Relaxed point defects in NbB (Cmcm)

Each is one defect in a periodic cell, named by the atoms that it adds and removes. Nearby atoms may have rearranged, and its site needn't be the most stable one. Unless it was free, the lattice is the bulk crystal's, which may come from another functional.

One interstitial O atom (B8Nb8O), relaxed in r2SCAN with the lattice free:
17
Lattice="0.0001 9.1982 -0.0001 -1.6504 13.7972 -3.1692 -6.6243 0 0.0116" pbc="T T T"
Nb -3.325 10.528 -2.372
Nb -4.979 15.055 -2.41
B -4.965 18.012 -2.385
Nb -6.655 10.455 -2.263
B -3.316 13.27 -2.349
B -6.669 13.412 -2.288
Nb -1.685 15.128 -2.313
B -1.693 17.87 -2.336
B -3.265 4.967 -0.79
O -4.992 6.881 -0.752
Nb -3.293 7.951 -0.761
B -4.992 9.733 -0.752
B -1.679 9.766 -0.758
Nb -1.679 12.441 -0.758
Nb -4.992 12.475 -0.752
B -6.718 4.967 -0.714
Nb -6.69 7.951 -0.743
